Relaxed point defects in NaSnSbTe3 (C2/m)

Each is one defect in a periodic cell, named by the atoms that it adds and removes. Nearby atoms may have rearranged, and its site needn't be the most stable one. Unless it was free, the lattice is the bulk crystal's, which may come from another functional.

One Te vacancy (Na10Sb10Sn10Te29), relaxed in r2SCAN+rVV10:
59
Lattice="10.2694 0 -7.3561 0 13.2332 0 8.9693 -19.8498 7.3121" pbc="T T T"
Na 10.298 2.227 -7.323
Sn 10.289 6.552 -7.247
Te 11.497 4.43 -5.523
Te 7.749 6.641 -5.454
Te 11.474 8.897 -5.491
Sb 12.948 1.844 -3.988
Sn 12.839 -6.642 -3.695
Sn 8.965 -0.001 -3.719
Sb 8.974 4.272 -3.695
Sn 5.13 6.596 -3.669
Sb 8.976 8.695 -3.666
Sb 12.799 -2.344 -3.587
Te 6.495 0 -2.069
Te 14.095 -4.292 -1.951
Te 14.072 0.019 -2.022
Te 10.345 2.205 -2.015
Te 14.166 -8.716 -1.883
Te 10.221 -6.558 -1.929
Te 10.272 -2.214 -1.892
Te 6.472 4.389 -1.892
Te 6.45 8.877 -1.924
Na 15.355 -11.068 -0.085
Na 11.515 -8.861 -0.068
Na 7.816 2.14 -0.099
Na 15.379 -15.392 -0.048
Sn 15.316 -6.766 -0.007
Sn 7.681 -6.698 0.008
Na 11.529 -4.424 -0.029
Na 7.635 -2.164 0.004
Sn 11.447 -0.074 0.035
Na 3.853 4.46 -0.02
Na 3.844 8.825 0.005
Na 0.022 11.054 -0.001
Sn 3.408 0.174 0.753
Te 16.563 -8.856 1.749
Te 16.626 -17.534 1.825
Te 12.756 -15.439 1.829
Te 12.77 -10.996 1.843
Te 8.903 -8.82 1.843
Te 5.146 2.23 1.799
Te 5.203 -6.556 1.874
Te 12.869 -6.595 1.852
Te 8.912 -4.353 1.874
Te 5.042 -2.172 1.862
Te 9.051 -0.036 1.852
Sb 14.119 -17.729 3.62
Sb 14.138 -8.921 3.59
Sn 10.287 -6.636 3.647
Sb 6.456 -4.344 3.559
Sb 10.291 -15.471 3.655
Sb 10.338 -10.975 3.703
Sn 6.46 -0.019 3.671
Sb 6.507 -8.749 3.787
Te 11.605 -17.632 5.419
Te 7.727 -15.442 5.425
Te 11.465 -13.191 5.388
Te 7.724 -10.932 5.414
Te 11.6 -8.859 5.373
Te 7.649 -6.574 5.413
